Relaxed point defects in In2P3N7 (P-421m)

Each is one defect in a periodic cell, named by the atoms that it adds and removes. Nearby atoms may have rearranged, and its site needn't be the most stable one. Unless it was free, the lattice is the bulk crystal's, which may come from another functional.

Hf in place of one In atom (HfIn15N56P24, charge +1), loosely relaxed in r2SCAN:
96
Lattice="-7.2953 -7.2953 0 7.2953 -7.2953 0 0 -7.2953 9.7891" pbc="T T T"
P -0.009 -14.556 0.02
P 3.615 -10.936 0.021
P -4.72 -8.341 0.174
P 2.577 -8.344 0.154
P -2.605 -6.226 0.175
P 4.698 -6.222 0.156
N 3.654 -7.301 0.831
N -1.176 -13.88 0.928
N -3.011 -12.099 0.913
N -4.354 -9.77 0.917
N 2.942 -9.765 0.926
N 1.156 -7.931 0.91
N -3.653 -7.294 0.871
N -1.174 -6.589 0.916
N -6.106 -7.846 0.99
N -3.101 -4.841 0.992
N 1.099 -12.041 1.433
N -1.053 -9.89 1.445
N 1.061 -4.709 1.423
N -1.038 -2.611 1.458
In -1.212 -12.07 2.36
In -6.14 -9.796 2.37
In 1.13 -9.732 2.358
In -1.148 -4.801 2.371
Hf 2.507 -13.453 2.514
In -2.464 -8.48 2.546
In 4.805 -8.449 2.53
In 2.485 -6.131 2.514
N -2.597 -13.54 3.444
N -4.686 -8.298 3.446
N 2.598 -8.343 3.443
N -2.648 -6.255 3.446
N 0.767 -13.473 3.936
N 2.532 -11.707 3.933
N -0.668 -15.762 3.966
N -4.812 -11.609 3.959
N 0.032 -10.977 4.045
N -2.453 -10.311 3.974
N 4.823 -10.28 3.965
N -0.636 -8.492 3.973
N 0.659 -6.131 3.957
N 0.006 -3.649 4.054
P 1.096 -12.037 4.717
P -1.032 -9.913 4.741
P 6.239 -9.885 4.737
P 1.064 -4.715 4.724
P 0.026 -14.608 4.872
P -3.64 -10.966 4.889
P 3.667 -10.97 4.871
P 0.018 -7.303 4.888
P -2.57 -13.547 5.042
P 2.603 -8.372 5.041
P 2.601 -15.654 5.056
P 4.707 -13.546 5.056
N -3.577 -14.661 5.734
N 3.656 -14.602 5.749
N 1.172 -15.288 5.8
N -1.118 -13.872 5.764
N -3.002 -12.142 5.818
N 4.342 -12.117 5.8
N -4.297 -9.785 5.79
N 2.933 -9.823 5.762
N 1.197 -7.94 5.814
N -1.162 -6.649 5.792
N -1.052 -17.188 6.337
N -6.237 -12.005 6.325
N 1.094 -12.033 6.307
N -1.03 -9.913 6.343
In 1.183 -17.099 7.257
In -1.146 -12.12 7.261
In 6.155 -12.122 7.255
In 1.18 -9.798 7.258
In -2.479 -15.76 7.427
In -4.808 -13.427 7.412
In 2.497 -13.437 7.422
In -2.478 -8.46 7.433
N 2.594 -15.644 8.342
N 4.704 -13.533 8.344
N -4.721 -15.629 8.369
N -2.613 -13.52 8.369
N 0.649 -13.415 8.844
N 2.473 -11.597 8.847
N -2.495 -17.547 8.882
N -0.693 -15.743 8.88
N -6.649 -13.413 8.851
N -4.826 -11.585 8.851
N -0.002 -10.935 8.939
N -2.482 -10.293 8.917
N -0.658 -8.458 8.919
N -0.01 -18.23 8.962
P 1.058 -19.296 9.623
P -1.068 -17.17 9.629
P 1.056 -12 9.614
P -1.056 -9.887 9.648
P -0.013 -14.571 9.778
P 3.628 -10.932 9.78

Hf in place of one In atom (HfIn15N56P24, charge +1), relaxed in HSE06:
96
Lattice="-7.2953 -7.2953 0 7.2953 -7.2953 0 0 -7.2953 9.7891" pbc="T T T"
P -0.005 -14.555 0.022
P 3.612 -10.937 0.022
P -4.719 -8.339 0.169
P 2.579 -8.345 0.15
P -2.607 -6.225 0.169
P 4.699 -6.224 0.151
N 3.656 -7.302 0.83
N -1.175 -13.874 0.919
N -3.004 -12.101 0.905
N -4.367 -9.77 0.908
N 2.935 -9.765 0.919
N 1.157 -7.939 0.901
N -3.649 -7.296 0.871
N -1.175 -6.575 0.906
N -6.099 -7.847 0.984
N -3.1 -4.845 0.986
N 1.1 -12.04 1.439
N -1.055 -9.888 1.448
N 1.06 -4.709 1.429
N -1.035 -2.613 1.463
In -1.208 -12.07 2.35
In 1.129 -9.734 2.348
In -6.14 -9.796 2.36
In -1.149 -4.802 2.361
Hf 2.507 -13.45 2.516
In 4.803 -8.45 2.542
In 2.485 -6.131 2.522
In -2.463 -8.483 2.558
N -2.596 -13.539 3.441
N -4.688 -8.29 3.441
N 2.597 -8.345 3.439
N -2.655 -6.256 3.44
N 0.78 -13.476 3.941
N 2.532 -11.72 3.939
N -0.675 -15.763 3.975
N -4.813 -11.615 3.967
N 0.033 -10.978 4.047
N -2.453 -10.304 3.983
N 4.821 -10.273 3.973
N -0.642 -8.492 3.981
N 0.666 -6.129 3.965
N 0.004 -3.648 4.053
P 1.097 -12.04 4.72
P -1.03 -9.914 4.744
P 6.237 -9.885 4.741
P 1.063 -4.712 4.727
P 0.028 -14.607 4.87
P -3.64 -10.965 4.889
P 3.664 -10.972 4.869
P 0.02 -7.304 4.887
P 2.604 -15.652 5.05
P -2.57 -13.547 5.039
P 4.707 -13.548 5.049
P 2.605 -8.372 5.038
N -3.575 -14.663 5.732
N 3.656 -14.601 5.749
N 1.175 -15.293 5.789
N -1.118 -13.868 5.755
N -2.996 -12.141 5.81
N 4.349 -12.12 5.789
N -4.301 -9.782 5.782
N 2.928 -9.824 5.754
N 1.198 -7.949 5.806
N -1.163 -6.645 5.782
N -1.052 -17.188 6.34
N -6.236 -12.004 6.328
N 1.096 -12.037 6.309
N -1.03 -9.913 6.345
In 1.183 -17.099 7.245
In -1.145 -12.121 7.249
In 6.156 -12.124 7.245
In 1.18 -9.799 7.247
In -2.48 -15.76 7.438
In -4.81 -13.427 7.424
In 2.496 -13.437 7.434
In -2.478 -8.461 7.45
N 2.595 -15.646 8.339
N 4.706 -13.534 8.339
N -4.723 -15.628 8.363
N -2.615 -13.516 8.364
N -2.499 -17.54 8.893
N -0.7 -15.74 8.892
N -6.642 -13.409 8.862
N 0.657 -13.412 8.854
N -4.831 -11.591 8.86
N 2.471 -11.604 8.856
N -0.002 -10.936 8.94
N -2.482 -10.288 8.929
N -0.661 -8.459 8.93
N -0.012 -18.228 8.961
P 1.054 -19.292 9.631
P -1.07 -17.169 9.632
P 1.055 -11.998 9.621
P -1.054 -9.888 9.653
P -0.012 -14.567 9.781
P 3.625 -10.933 9.783

Hf in place of one In atom (HfIn15N56P24, atomic moments summing to 0.6 μB), relaxed in HSE06:
96
Lattice="-7.2953 -7.2953 0 7.2953 -7.2953 0 0 -7.2953 9.7891" pbc="T T T"
P -0.003 -14.557 0.02
P 3.611 -10.944 0.02
P 2.58 -8.346 0.149
P 4.697 -6.226 0.15
P -4.717 -8.34 0.169
P -2.608 -6.229 0.17
N 3.659 -7.307 0.823
N -1.177 -13.882 0.913
N -3.015 -12.108 0.907
N -4.37 -9.772 0.903
N 2.939 -9.767 0.913
N 1.163 -7.935 0.903
N -3.644 -7.303 0.866
N -1.175 -6.578 0.901
N -6.095 -7.844 0.983
N -3.108 -4.853 0.984
N 1.107 -12.05 1.436
N 1.065 -4.717 1.429
N -1.046 -9.901 1.456
N -1.039 -2.614 1.467
In -1.197 -12.084 2.358
In -6.138 -9.799 2.368
In 1.139 -9.748 2.356
In -1.145 -4.809 2.369
Hf 2.512 -13.454 2.503
In 4.803 -8.45 2.541
In 2.486 -6.132 2.519
In -2.455 -8.494 2.554
N -2.602 -13.539 3.442
N -4.691 -8.29 3.438
N 2.596 -8.34 3.438
N -2.652 -6.251 3.438
N 0.757 -13.468 3.928
N 2.525 -11.706 3.928
N -0.674 -15.763 3.983
N -4.82 -11.61 3.966
N -2.45 -10.314 3.998
N 4.819 -10.272 3.985
N -0.64 -8.496 3.996
N 0.658 -6.126 3.963
N 0.036 -10.972 4.061
N 0 -3.646 4.066
P 1.096 -12.04 4.715
P 6.235 -9.884 4.748
P 1.059 -4.711 4.729
P -1.027 -9.919 4.752
P 0.026 -14.6 4.869
P -3.647 -10.966 4.892
P 3.656 -10.972 4.869
P 0.017 -7.3 4.89
P 2.602 -15.648 5.045
P -2.576 -13.548 5.039
P 4.703 -13.546 5.045
P 2.603 -8.37 5.037
N -3.565 -14.677 5.727
N 3.666 -14.61 5.742
N 1.179 -15.277 5.789
N -1.121 -13.862 5.754
N -3.019 -12.15 5.816
N 4.331 -12.123 5.791
N -4.312 -9.781 5.779
N 2.916 -9.825 5.751
N 1.202 -7.932 5.809
N -1.165 -6.637 5.781
N -1.054 -17.185 6.347
N -6.237 -12.007 6.33
N 1.104 -12.048 6.306
N -1.025 -9.921 6.355
In 6.155 -12.125 7.249
In 1.182 -17.1 7.251
In -1.145 -12.124 7.254
In 1.18 -9.8 7.251
In -2.478 -15.761 7.446
In -4.807 -13.426 7.416
In 2.498 -13.439 7.425
In -2.476 -8.463 7.447
N 2.593 -15.648 8.336
N 4.705 -13.531 8.339
N -4.721 -15.63 8.362
N -2.612 -13.52 8.364
N -2.495 -17.548 8.901
N -0.693 -15.75 8.898
N -6.647 -13.411 8.855
N 0.654 -13.415 8.85
N -4.833 -11.587 8.852
N 2.47 -11.604 8.852
N 0 -10.939 8.949
N -2.478 -10.302 8.932
N -0.652 -8.466 8.931
N -0.01 -18.235 8.968
P 1.059 -19.3 9.631
P -1.064 -17.179 9.641
P 1.057 -12.004 9.622
P -1.054 -9.893 9.657
P -0.01 -14.57 9.782
P 3.623 -10.936 9.784
